Relaxed surfaces of Mn5Ge3 (I4/mcm)

Miller indices refer to the conventional cell with roughly a = 9.6 Å, c = 4.9 Å. A slab's termination, or an adsorbate's site, needn't be the most stable one. Unless it was free, the lattice is the bulk crystal's, which may come from another functional.

A (101) slab with C added as an adsorbate (1 C, 24 Ge and 40 Mn atoms, net moment 3.4 μB), relaxed in RPBE with the first 32 atoms held:
65
Lattice="9.5068 0 0 0 10.7702 0 0 0 22.5218" pbc="T T F"
Mn 6.834 1.284 6.243
Mn 2.081 6.669 6.243
Ge 4.721 2.583 6.313
Ge 9.475 7.968 6.313
Ge 1.503 0.566 6.472
Ge 6.256 5.951 6.472
Mn 9.351 2.382 6.599
Mn 4.598 7.767 6.599
Mn 3.999 0.109 6.722
Mn 8.753 5.494 6.722
Mn 4.021 4.954 6.953
Mn 8.774 10.339 6.953
Ge 1.507 4.369 7.074
Ge 6.26 9.754 7.074
Mn 6.889 3.705 7.544
Mn 2.135 9.09 7.544
Mn 2.651 2.327 7.987
Mn 7.404 7.713 7.987
Ge 7.969 1.694 8.654
Ge 3.216 7.079 8.654
Mn 5.491 1.152 8.762
Mn 0.737 6.537 8.762
Ge 4.767 3.551 8.861
Mn 9.453 3.648 8.878
Ge 0.014 8.936 8.861
Mn 4.7 9.033 8.878
Mn 0.748 0.706 9.065
Mn 5.501 6.092 9.065
Ge 3.221 0.232 9.385
Ge 7.975 5.617 9.385
Mn 2.603 4.8 9.594
Mn 7.357 10.186 9.594
Mn 6.89 3.576 10.419
Mn 2.161 8.966 10.432
Ge 1.516 2.789 10.651
Ge 6.306 8.188 10.689
Mn 4.005 2.309 10.962
Mn 8.77 7.693 10.953
Mn 4.754 10.134 11.114
Ge 0.029 10.217 11.149
Mn 0.012 4.75 11.179
Ge 4.723 4.855 11.174
Ge 6.294 1.278 11.308
Mn 8.765 1.814 11.274
Ge 1.548 6.694 11.378
Mn 4.065 7.303 11.376
Mn 2.115 0.687 11.993
Mn 6.884 5.998 11.998
Mn 7.459 10.033 12.473
Mn 2.622 4.719 12.552
Ge 7.953 3.856 12.944
Ge 3.202 9.448 12.97
Mn 5.445 3.454 13.136
Mn 0.705 8.807 13.085
Mn 4.772 0.625 13.304
Mn 0.727 2.893 13.315
Mn 0.187 5.969 13.471
Ge 7.973 7.744 13.478
Mn 5.56 8.688 13.5
Ge 3.2 2.427 13.568
Ge 0.048 0.451 13.681
Ge 4.864 5.939 13.703
Mn 7.269 1.467 13.847
Mn 2.695 7.143 13.805
C 6.277 10.508 13.914

A (101) slab with O added as an adsorbate (24 Ge, 40 Mn and 1 O atoms, net moment 0.1 μB), relaxed in RPBE with the first 32 atoms held:
65
Lattice="9.5068 0 0 0 10.7702 0 0 0 22.5218" pbc="T T F"
Mn 6.834 1.284 6.243
Mn 2.081 6.669 6.243
Ge 4.721 2.583 6.313
Ge 9.475 7.968 6.313
Ge 1.503 0.566 6.472
Ge 6.256 5.951 6.472
Mn 9.351 2.382 6.599
Mn 4.598 7.767 6.599
Mn 3.999 0.109 6.722
Mn 8.753 5.494 6.722
Mn 4.021 4.954 6.953
Mn 8.774 10.339 6.953
Ge 1.507 4.369 7.074
Ge 6.26 9.754 7.074
Mn 6.889 3.705 7.544
Mn 2.135 9.09 7.544
Mn 2.651 2.327 7.987
Mn 7.404 7.713 7.987
Ge 7.969 1.694 8.654
Ge 3.216 7.079 8.654
Mn 5.491 1.152 8.762
Mn 0.737 6.537 8.762
Ge 4.767 3.551 8.861
Mn 9.453 3.648 8.878
Ge 0.014 8.936 8.861
Mn 4.7 9.033 8.878
Mn 0.748 0.706 9.065
Mn 5.501 6.092 9.065
Ge 3.221 0.232 9.385
Ge 7.975 5.617 9.385
Mn 2.603 4.8 9.594
Mn 7.357 10.186 9.594
Mn 6.905 3.583 10.423
Mn 2.145 8.972 10.419
Ge 1.525 2.791 10.649
Ge 6.303 8.155 10.626
Mn 3.999 2.288 10.96
Mn 8.8 7.676 10.961
Ge 4.718 4.826 11.144
Mn 4.843 10.141 11.117
Mn 0.018 4.751 11.185
Mn 4.033 7.235 11.22
Ge 0.005 10.187 11.218
Mn 8.78 1.835 11.257
Ge 1.569 6.659 11.3
Ge 6.301 1.328 11.385
Mn 6.835 6.006 11.915
Mn 2.06 0.713 12.065
Mn 2.616 4.693 12.477
Mn 7.37 10.097 12.52
Ge 3.221 9.445 12.864
Mn 5.478 3.457 13.041
Ge 7.988 4.054 12.989
Mn 0.738 2.91 13.319
Mn 5.424 8.301 13.269
Mn 0.644 8.836 13.334
Mn 4.883 0.642 13.398
Ge 7.853 7.748 13.398
Mn 0.198 6.067 13.48
Ge 3.25 2.467 13.567
Ge 4.813 5.807 13.703
Mn 2.788 7.162 13.701
Ge 0.008 0.475 13.75
Mn 7.39 1.751 13.812
O 1.152 7.359 14.549

A (101) slab with O added as an adsorbate (24 Ge, 40 Mn and 1 O atoms, net moment 1.4 μB), relaxed in RPBE with the first 32 atoms held:
65
Lattice="9.5068 0 0 0 10.7702 0 0 0 22.5218" pbc="T T F"
Mn 6.834 1.284 6.243
Mn 2.081 6.669 6.243
Ge 4.721 2.583 6.313
Ge 9.475 7.968 6.313
Ge 1.503 0.566 6.472
Ge 6.256 5.951 6.472
Mn 9.351 2.382 6.599
Mn 4.598 7.767 6.599
Mn 3.999 0.109 6.722
Mn 8.753 5.494 6.722
Mn 4.021 4.954 6.953
Mn 8.774 10.339 6.953
Ge 1.507 4.369 7.074
Ge 6.26 9.754 7.074
Mn 6.889 3.705 7.544
Mn 2.135 9.09 7.544
Mn 2.651 2.327 7.987
Mn 7.404 7.713 7.987
Ge 7.969 1.694 8.654
Ge 3.216 7.079 8.654
Mn 5.491 1.152 8.762
Mn 0.737 6.537 8.762
Ge 4.767 3.551 8.861
Mn 9.453 3.648 8.878
Ge 0.014 8.936 8.861
Mn 4.7 9.033 8.878
Mn 0.748 0.706 9.065
Mn 5.501 6.092 9.065
Ge 3.221 0.232 9.385
Ge 7.975 5.617 9.385
Mn 2.603 4.8 9.594
Mn 7.357 10.186 9.594
Mn 6.891 3.588 10.431
Mn 2.146 8.988 10.419
Ge 1.535 2.767 10.625
Ge 6.288 8.161 10.643
Mn 8.764 7.691 10.938
Mn 4.005 2.313 10.959
Mn 0.064 4.739 11.144
Mn 4.802 10.132 11.143
Mn 8.768 1.857 11.249
Ge 4.718 4.843 11.182
Ge 9.486 10.229 11.156
Ge 1.544 6.696 11.287
Mn 4.022 7.25 11.276
Ge 6.288 1.312 11.374
Mn 2.099 0.665 12.014
Mn 6.908 6.038 11.981
Mn 7.376 10.076 12.488
Mn 2.589 4.717 12.622
Ge 8.014 4.013 12.944
Ge 3.226 9.38 12.939
Mn 0.732 8.802 13.043
Mn 5.481 3.446 13.082
Mn 0.769 2.826 13.277
Mn 5.49 8.336 13.301
Mn 4.951 0.574 13.449
Mn 0.118 6.028 13.353
Ge 3.272 2.378 13.52
Ge 7.969 7.801 13.519
Ge 0.043 0.393 13.726
Ge 4.902 5.87 13.687
Mn 7.44 1.715 13.785
Mn 2.714 7.097 13.837
O 1.704 5.548 14.211

A (101) slab (24 Ge and 40 Mn atoms), relaxed in RPBE with the first 32 atoms held:
64
Lattice="9.5068 0 0 0 10.7702 0 0 0 22.5218" pbc="T T F"
Mn 6.834 1.284 6.243
Mn 2.081 6.669 6.243
Ge 4.721 2.583 6.313
Ge 9.475 7.968 6.313
Ge 1.503 0.566 6.472
Ge 6.256 5.951 6.472
Mn 9.351 2.382 6.599
Mn 4.598 7.767 6.599
Mn 3.999 0.109 6.722
Mn 8.753 5.494 6.722
Mn 4.021 4.954 6.953
Mn 8.774 10.339 6.953
Ge 1.507 4.369 7.074
Ge 6.26 9.754 7.074
Mn 6.889 3.705 7.544
Mn 2.135 9.09 7.544
Mn 2.651 2.327 7.987
Mn 7.404 7.713 7.987
Ge 7.969 1.694 8.654
Ge 3.216 7.079 8.654
Mn 5.491 1.152 8.762
Mn 0.737 6.537 8.762
Ge 4.767 3.551 8.861
Mn 9.453 3.648 8.878
Ge 0.014 8.936 8.861
Mn 4.7 9.033 8.878
Mn 0.748 0.706 9.065
Mn 5.501 6.092 9.065
Ge 3.221 0.232 9.385
Ge 7.975 5.617 9.385
Mn 2.603 4.8 9.594
Mn 7.357 10.186 9.594
Mn 6.904 3.589 10.426
Mn 2.148 8.975 10.431
Ge 1.535 2.773 10.637
Ge 6.289 8.159 10.635
Mn 4.009 2.301 10.956
Mn 8.762 7.684 10.958
Mn 0.055 4.744 11.144
Mn 4.809 10.128 11.143
Ge 4.74 4.841 11.161
Ge 9.494 10.225 11.161
Mn 8.773 1.854 11.26
Mn 4.018 7.239 11.255
Ge 6.294 1.312 11.368
Ge 1.541 6.696 11.37
Mn 2.104 0.676 12.037
Mn 6.861 6.062 12.031
Mn 2.62 4.686 12.477
Mn 7.373 10.075 12.485
Ge 8 4.019 12.943
Ge 3.25 9.403 12.946
Mn 5.487 3.439 13.066
Mn 0.731 8.827 13.073
Mn 0.756 2.9 13.305
Mn 5.509 8.277 13.299
Mn 4.912 0.625 13.423
Mn 0.153 6.013 13.42
Ge 3.253 2.441 13.547
Ge 8.003 7.826 13.551
Ge 0.035 0.433 13.709
Ge 4.785 5.812 13.703
Mn 7.422 1.722 13.788
Mn 2.669 7.106 13.785
